Relaxed surfaces of TiNbOs (Cmcm)

Miller indices refer to the conventional cell with roughly a = 3.1 Å, b = 13.7 Å, c = 4.4 Å. A slab's termination, or an adsorbate's site, needn't be the most stable one. Unless it was free, the lattice is the bulk crystal's, which may come from another functional.

A (010) slab (4 Nb, 4 Os and 4 Ti atoms), relaxed in r2SCAN:
12
Lattice="3.1439 0 0 0 4.3995 0 0 0 26.3555" pbc="T T F"
Ti 0 3.3 7.375
Os 1.572 1.1 7.607
Nb 0 1.1 9.711
Nb 1.572 3.3 9.823
Ti 1.572 1.1 12.114
Os 0 3.3 12.076
Ti 1.572 3.3 14.242
Os 0 1.1 14.28
Nb 1.572 1.1 16.533
Nb 0 3.3 16.645
Os 1.572 3.3 18.748
Ti 0 1.1 18.981

A (010) slab with F added as an adsorbate (1 F, 16 Nb, 16 Os and 16 Ti atoms), relaxed in r2SCAN with the first 24 atoms held:
49
Lattice="6.2878 4.3995 0 -6.2878 4.3995 0 0 0 26.3555" pbc="T T F"
Ti -3.144 3.3 6.125
Ti 0 3.3 6.125
Ti 3.144 3.3 6.125
Ti 0 7.699 6.125
Os -1.572 1.1 6.357
Os 1.572 1.1 6.357
Os -1.572 5.499 6.357
Os 1.572 5.499 6.357
Nb 0 1.1 8.461
Nb -3.144 5.499 8.461
Nb 0 5.499 8.461
Nb 3.144 5.499 8.461
Nb -4.716 3.3 8.573
Nb -1.572 3.3 8.573
Nb 1.572 3.3 8.573
Nb 4.716 3.3 8.573
Os -3.144 3.3 10.826
Os 0 3.3 10.826
Os 3.144 3.3 10.826
Os 0 7.699 10.826
Ti -1.572 1.1 10.864
Ti 1.572 1.1 10.864
Ti -1.572 5.499 10.864
Ti 1.572 5.499 10.864
Os -0.002 1.099 13.031
Ti -4.716 3.302 12.99
Ti -1.572 3.298 12.991
Ti 1.572 3.297 12.996
Os -3.142 5.499 13.031
Os 0 5.498 13.027
Os 3.144 5.498 13.027
Ti -1.572 7.698 12.991
Nb -1.565 1.095 15.28
Nb -4.716 5.498 15.299
Nb -1.578 5.494 15.28
Nb 1.572 5.495 15.28
Nb -3.141 3.293 15.388
Nb 0 3.309 15.398
Nb 3.144 3.309 15.398
Nb -0.002 7.692 15.388
Os -1.596 3.31 17.491
Os 1.572 3.421 17.506
Os 1.572 7.614 17.468
Os -1.548 7.709 17.491
Ti 0.002 5.476 17.739
Ti 3.142 5.476 17.739
Ti 0 1.081 17.785
Ti -3.144 5.48 17.785
F 1.572 1.608 19.027

A (010) slab with F added as an adsorbate (1 F, 16 Nb, 16 Os and 16 Ti atoms), relaxed in r2SCAN with the first 24 atoms held:
49
Lattice="6.2878 4.3995 0 -6.2878 4.3995 0 0 0 26.3555" pbc="T T F"
Ti -3.144 3.3 6.125
Ti 0 3.3 6.125
Ti 3.144 3.3 6.125
Ti 0 7.699 6.125
Os -1.572 1.1 6.357
Os 1.572 1.1 6.357
Os -1.572 5.499 6.357
Os 1.572 5.499 6.357
Nb 0 1.1 8.461
Nb -3.144 5.499 8.461
Nb 0 5.499 8.461
Nb 3.144 5.499 8.461
Nb -4.716 3.3 8.573
Nb -1.572 3.3 8.573
Nb 1.572 3.3 8.573
Nb 4.716 3.3 8.573
Os -3.144 3.3 10.826
Os 0 3.3 10.826
Os 3.144 3.3 10.826
Os 0 7.699 10.826
Ti -1.572 1.1 10.864
Ti 1.572 1.1 10.864
Ti -1.572 5.499 10.864
Ti 1.572 5.499 10.864
Os 0 1.1 13.033
Ti -4.716 3.302 12.994
Ti -1.572 3.297 12.994
Ti 1.572 3.297 12.994
Ti 4.716 3.302 12.994
Os -3.144 5.499 13.028
Os 0 5.499 13.027
Os 3.144 5.499 13.028
Nb -1.563 1.1 15.289
Nb 1.563 1.1 15.289
Nb -1.572 5.499 15.282
Nb 1.572 5.499 15.282
Nb -3.144 3.3 15.388
Nb 0 3.3 15.392
Nb 3.144 3.3 15.388
Nb 0 7.699 15.392
Os -1.565 3.327 17.48
Os 1.565 3.327 17.48
Os -1.565 7.672 17.48
Os 1.565 7.672 17.48
Ti -3.13 5.499 17.706
Ti 0 5.499 17.744
Ti 3.13 5.499 17.706
Ti 0 1.1 18.049
F 0 1.1 19.831
